Relaxed structures: I4/mmm In(110) on I-42d ZnGeP2(100)

10 cells of In(110) on 2 of ZnGeP2(100), with [2-2-1] along [001]; the film is strained by +3.2% and +1.8% in the plane and −4.0% along its normal. The learned potential PET-MAD placed the film on the substrate, for up to three pairs of terminations. DFT then relaxed up to 6 Å on each side of the interface, with the rest of the substrate held and the rest of the film rigid, and the same atoms of each slab alone.

The interface (Ge36In50P72Zn36), relaxed in r2SCAN+rVV10:
194
Lattice="0 10.6814 0 -10.8644 0 0 0 0 50.4" pbc="T T F"
Ge -5.879 7.4 7.409
Ge -0.447 7.4 7.409
Zn -5.434 2.688 8.781
Zn -0.002 2.688 8.781
P -9.237 1.213 8.961
P -3.805 1.213 8.961
P -7.012 4.242 9.132
P -1.58 4.242 9.132
P -9.999 7.118 9.342
P -4.567 7.118 9.342
P -6.172 8.706 9.265
P -0.74 8.706 9.265
Zn -10.697 0.053 10.439
Zn -5.265 0.053 10.439
Ge -8.217 2.666 10.464
Ge -2.784 2.666 10.464
Zn -8.075 7.998 10.543
Zn -2.643 7.998 10.543
Ge -5.539 5.349 10.604
Ge -0.107 5.349 10.604
P -6.802 1.312 11.804
P -1.37 1.312 11.804
P -9.533 4.012 11.869
P -4.101 4.012 11.869
P -9.455 9.368 11.918
P -4.022 9.368 11.918
P -6.839 6.644 12.009
P -1.406 6.644 12.009
Ge -8.114 0.024 13.244
Ge -2.682 0.024 13.244
Zn -5.456 2.644 13.218
Zn -0.024 2.644 13.218
Ge -10.856 8.023 13.247
Ge -5.424 8.023 13.247
Zn -8.209 5.292 13.295
Zn -2.777 5.292 13.295
P -9.484 1.335 14.613
P -4.051 1.335 14.613
P -6.79 4.005 14.635
P -1.358 4.005 14.635
P -9.529 6.676 14.613
P -4.097 6.676 14.613
P -6.79 9.346 14.59
P -1.358 9.346 14.59
Zn -5.432 0 15.971
Zn 0 0 15.971
Ge -8.148 2.67 15.971
Ge -2.716 2.67 15.971
Ge -5.432 5.341 15.971
Ge 0 5.341 15.971
Zn -8.148 8.011 15.971
Zn -2.716 8.011 15.971
P -6.813 1.335 17.329
P -1.381 1.335 17.329
P -9.506 4.005 17.306
P -4.074 4.005 17.306
P -6.767 6.676 17.329
P -1.335 6.676 17.329
P -9.506 9.346 17.351
P -4.074 9.346 17.351
Ge -8.148 0 18.687
Ge -2.716 0 18.687
Zn -5.432 2.67 18.687
Zn 0 2.67 18.687
Zn -8.148 5.341 18.687
Zn -2.716 5.341 18.687
Ge -5.432 8.011 18.687
Ge 0 8.011 18.687
P -9.484 1.335 20.045
P -4.051 1.335 20.045
P -9.529 6.676 20.045
P -4.097 6.676 20.045
P -6.79 9.346 20.022
P -1.358 9.346 20.022
P -6.79 4.005 20.068
P -1.358 4.005 20.068
Zn -5.432 0 21.403
Zn 0 0 21.403
Ge -8.148 2.67 21.403
Ge -2.716 2.67 21.403
Ge -5.432 5.341 21.403
Ge 0 5.341 21.403
Zn -8.148 8.011 21.403
Zn -2.716 8.011 21.403
P -9.506 4.005 22.738
P -4.074 4.005 22.738
P -6.813 1.335 22.761
P -1.381 1.335 22.761
P -6.767 6.676 22.761
P -1.335 6.676 22.761
P -9.506 9.346 22.784
P -4.074 9.346 22.784
Ge -8.148 0 24.119
Ge -2.716 0 24.119
Zn -5.432 2.67 24.119
Zn 0 2.67 24.119
Zn -8.148 5.341 24.119
Zn -2.716 5.341 24.119
Ge -5.432 8.011 24.119
Ge 0 8.011 24.119
P -9.484 1.335 25.477
P -4.051 1.335 25.477
P -6.79 4.005 25.5
P -1.358 4.005 25.5
P -9.529 6.676 25.477
P -4.097 6.676 25.477
P -6.79 9.346 25.454
P -1.358 9.346 25.454
Zn -5.434 0.006 26.832
Zn -0.018 0.016 26.834
Ge -8.147 2.676 26.838
Ge -2.709 2.664 26.839
Ge -10.858 5.336 26.839
Ge -5.429 5.33 26.843
Zn -8.137 7.996 26.819
Zn -2.724 8.014 26.816
P -6.807 1.343 28.188
P -1.385 1.337 28.225
P -9.491 4.013 28.189
P -4.062 3.995 28.175
P -6.785 6.66 28.199
P -1.357 6.677 28.164
P -9.505 9.339 28.162
P -4.077 9.337 28.206
Ge -8.189 0.016 29.507
Zn -2.69 5.321 29.549
Ge -5.434 7.995 29.533
Ge -0.003 8.009 29.488
Ge -2.761 0.004 29.57
Zn -10.847 2.682 29.57
Zn -5.415 2.663 29.558
Zn -8.12 5.317 29.619
P -9.451 1.338 30.899
P -4.073 1.304 30.944
P -1.305 4.048 30.929
P -4.123 6.647 30.898
P -9.627 6.661 30.91
P -6.826 9.336 30.852
P -1.326 9.345 30.88
P -6.693 4.03 30.961
Zn -10.675 10.563 32.171
Zn -5.461 10.653 32.188
Ge -5.412 5.34 32.323
Ge -0.204 5.483 32.324
In -7.81 2.401 32.52
In -2.591 2.61 32.518
In -8.509 8.29 32.502
In -2.692 7.962 32.553
In -9.335 4.296 34.112
In -6.943 6.606 34.221
In -1.156 0.985 34.382
In -3.955 4.326 34.443
In -4.24 9.494 34.44
In -6.695 0.666 34.524
In -9.501 9.99 34.601
In -1.576 6.23 34.662
In -4.424 6.922 36.129
In -9.145 1.95 36.181
In -5.556 2.699 36.197
In -1.122 3.532 36.166
In -0.049 8.086 36.196
In -7.107 8.909 36.368
In -2.799 0.113 36.636
In -8.251 5.47 36.618
In -8.22 0.153 38.622
In -0.615 1.221 38.622
In -3.874 2.289 38.622
In -7.134 3.357 38.622
In -10.393 4.425 38.622
In -2.788 5.493 38.622
In -6.047 6.561 38.622
In -9.306 7.63 38.622
In -1.701 8.698 38.622
In -4.961 9.766 38.622
In -2.787 0.147 40.863
In -6.046 1.215 40.863
In -9.306 2.284 40.863
In -1.7 3.352 40.863
In -4.96 4.42 40.863
In -8.219 5.488 40.863
In -0.614 6.556 40.863
In -3.873 7.624 40.863
In -7.133 8.692 40.863
In -10.392 9.761 40.863
In -8.219 0.151 43.105
In -0.614 1.22 43.105
In -3.873 2.288 43.105
In -7.132 3.356 43.105
In -10.392 4.424 43.105
In -2.787 5.492 43.105
In -6.046 6.56 43.105
In -9.305 7.628 43.105
In -1.7 8.697 43.105
In -4.96 9.765 43.105

The strained slab of I4/mmm In(110) alone (In50), relaxed in r2SCAN+rVV10:
50
Lattice="0 10.6814 0 -10.8644 0 0 0 0 22.4" pbc="T T F"
In -8.206 0.099 6.527
In -0.601 1.167 6.527
In -3.86 2.235 6.527
In -7.12 3.304 6.527
In -10.379 4.372 6.527
In -2.774 5.44 6.527
In -6.033 6.508 6.527
In -9.293 7.576 6.527
In -1.687 8.644 6.527
In -4.947 9.712 6.527
In -2.774 0.099 8.864
In -6.033 1.168 8.864
In -9.293 2.236 8.864
In -1.687 3.304 8.864
In -4.947 4.372 8.864
In -8.206 5.44 8.864
In -0.601 6.508 8.864
In -3.86 7.576 8.864
In -7.12 8.645 8.864
In -10.379 9.713 8.864
In -8.206 0.099 11.203
In -0.601 1.167 11.203
In -3.86 2.235 11.203
In -7.12 3.303 11.203
In -10.379 4.372 11.203
In -2.774 5.44 11.203
In -6.033 6.508 11.203
In -9.292 7.576 11.203
In -1.687 8.644 11.203
In -4.947 9.712 11.203
In -2.773 0.094 13.444
In -6.032 1.162 13.444
In -9.291 2.23 13.444
In -1.686 3.298 13.444
In -4.946 4.366 13.444
In -8.205 5.434 13.444
In -0.6 6.502 13.444
In -3.859 7.571 13.444
In -7.119 8.639 13.444
In -10.378 9.707 13.444
In -8.205 0.098 15.686
In -0.6 1.166 15.686
In -3.859 2.234 15.686
In -7.118 3.302 15.686
In -10.378 4.37 15.686
In -2.772 5.438 15.686
In -6.032 6.506 15.686
In -9.291 7.575 15.686
In -1.686 8.643 15.686
In -4.945 9.711 15.686

The interface (Ge36In50P72Zn36), relaxed in r2SCAN+rVV10:
194
Lattice="0 10.6814 0 -10.8644 0 0 0 0 50.4" pbc="T T F"
P -9.922 2.16 7.656
P -4.49 2.16 7.656
P -6.081 3.75 7.748
P -0.649 3.75 7.748
Ge -8.098 2.897 9.07
Ge -2.666 2.897 9.07
Ge -10.425 5.463 9.117
Ge -4.993 5.463 9.117
Zn -10.578 0.52 9.184
Zn -5.146 0.52 9.184
Zn -8.696 7.295 9.379
Zn -3.264 7.295 9.379
P -9.55 9.345 10.297
P -4.118 9.345 10.297
P -6.939 1.32 10.375
P -1.507 1.32 10.375
P -6.71 6.573 10.356
P -1.278 6.573 10.356
P -9.395 4.04 10.627
P -3.962 4.04 10.627
Zn -5.456 2.621 11.745
Zn -0.024 2.621 11.745
Ge -5.514 8.049 11.699
Ge -0.082 8.049 11.699
Ge -8.182 10.638 11.747
Ge -2.75 10.638 11.747
Zn -8.076 5.4 11.896
Zn -2.644 5.4 11.896
P -9.502 1.303 13.126
P -4.069 1.303 13.126
P -9.567 6.748 13.12
P -4.135 6.748 13.12
P -6.811 9.352 13.099
P -1.379 9.352 13.099
P -6.759 3.991 13.172
P -1.327 3.991 13.172
Zn -5.432 0 14.485
Zn 0 0 14.485
Ge -8.148 2.67 14.485
Ge -2.716 2.67 14.485
Ge -5.432 5.341 14.485
Ge 0 5.341 14.485
Zn -8.148 8.011 14.485
Zn -2.716 8.011 14.485
P -6.813 1.335 15.843
P -1.381 1.335 15.843
P -9.506 4.005 15.82
P -4.074 4.005 15.82
P -6.767 6.676 15.843
P -1.335 6.676 15.843
P -9.506 9.346 15.866
P -4.074 9.346 15.866
Ge -8.148 0 17.201
Ge -2.716 0 17.201
Zn -5.432 2.67 17.201
Zn 0 2.67 17.201
Zn -8.148 5.341 17.201
Zn -2.716 5.341 17.201
Ge -5.432 8.011 17.201
Ge 0 8.011 17.201
P -6.79 9.346 18.536
P -1.358 9.346 18.536
P -9.484 1.335 18.559
P -4.051 1.335 18.559
P -6.79 4.005 18.582
P -1.358 4.005 18.582
P -9.529 6.676 18.559
P -4.097 6.676 18.559
Zn -5.432 0 19.917
Zn 0 0 19.917
Ge -8.148 2.67 19.917
Ge -2.716 2.67 19.917
Ge -5.432 5.341 19.917
Ge 0 5.341 19.917
Zn -8.148 8.011 19.917
Zn -2.716 8.011 19.917
P -6.813 1.335 21.275
P -1.381 1.335 21.275
P -9.506 4.005 21.252
P -4.074 4.005 21.252
P -6.767 6.676 21.275
P -1.335 6.676 21.275
P -9.506 9.346 21.298
P -4.074 9.346 21.298
Ge -8.148 0 22.633
Ge -2.716 0 22.633
Zn -5.432 2.67 22.633
Zn 0 2.67 22.633
Zn -8.148 5.341 22.633
Zn -2.716 5.341 22.633
Ge -5.432 8.011 22.633
Ge 0 8.011 22.633
P -9.484 1.335 23.991
P -4.051 1.335 23.991
P -6.79 4.005 24.014
P -1.358 4.005 24.014
P -9.529 6.676 23.991
P -4.097 6.676 23.991
P -6.79 9.346 23.969
P -1.358 9.346 23.969
Zn -5.432 0 25.349
Zn 0 0 25.349
Ge -8.148 2.67 25.349
Ge -2.716 2.67 25.349
Ge -5.432 5.341 25.349
Ge 0 5.341 25.349
Zn -8.148 8.011 25.349
Zn -2.716 8.011 25.349
P -6.804 1.343 26.713
P -1.368 1.342 26.71
P -9.499 4.001 26.696
P -4.077 3.997 26.688
P -6.783 6.676 26.695
P -1.353 6.67 26.692
P -4.067 9.347 26.725
P -9.501 9.359 26.731
Ge -5.427 7.992 28.041
Ge -0.003 7.998 28.032
Ge -8.14 0.017 28.074
Ge -2.703 0.001 28.059
Zn -10.832 2.65 28.091
Zn -5.412 2.653 28.09
Zn -8.132 5.334 28.076
Zn -2.709 5.317 28.062
P -1.328 4.009 29.416
P -6.718 4.053 29.438
P -9.604 6.631 29.4
P -4.134 6.634 29.402
P -1.331 9.347 29.407
P -6.76 9.35 29.403
P -9.439 1.344 29.492
P -4.034 1.3 29.452
Zn -8.297 8.099 30.602
Zn -2.935 8.165 30.632
Ge -2.634 2.641 30.75
Ge -8.061 2.755 30.791
Zn -5.395 10.647 30.825
Zn -10.82 10.668 30.812
Ge -5.524 5.454 30.906
Ge -0.213 5.482 30.866
P -1.458 1.203 32.148
P -6.782 1.362 32.145
P -3.967 4.054 32.066
P -9.464 4.205 32.059
In -6.666 7.262 32.666
In -1.36 7.405 32.692
In -9.724 8.775 32.764
In -4.302 8.953 32.841
In -0.019 2.724 33.608
In -5.232 2.594 33.834
In -2.185 4.846 33.842
In -8.413 0.433 33.869
In -8.833 5.906 34.029
In -3.081 0.518 34.116
In -2.927 7.64 35.387
In -5.941 7.907 35.528
In -7.235 4.061 35.607
In -0.871 9.853 35.618
In -8.897 8.692 35.707
In -4.46 5.049 35.793
In -0.232 5.984 35.987
In -6.128 0.598 36.101
In -9.547 1.956 36.133
In -2.079 2.649 36.06
In -0.733 0.669 38.257
In -3.993 1.737 38.257
In -7.252 2.805 38.257
In -10.511 3.873 38.257
In -2.906 4.941 38.257
In -6.165 6.009 38.257
In -9.425 7.077 38.257
In -1.82 8.146 38.257
In -5.079 9.214 38.257
In -8.338 10.282 38.257
In -6.164 0.663 40.498
In -9.424 1.731 40.498
In -1.819 2.799 40.498
In -5.078 3.868 40.498
In -8.337 4.936 40.498
In -0.732 6.004 40.498
In -3.991 7.072 40.498
In -7.251 8.14 40.498
In -10.51 9.208 40.498
In -2.905 10.277 40.498
In -0.732 0.667 42.739
In -3.991 1.735 42.739
In -7.251 2.804 42.739
In -10.51 3.872 42.739
In -2.905 4.94 42.739
In -6.164 6.008 42.739
In -9.424 7.076 42.739
In -1.819 8.144 42.739
In -5.078 9.212 42.739
In -8.337 10.281 42.739
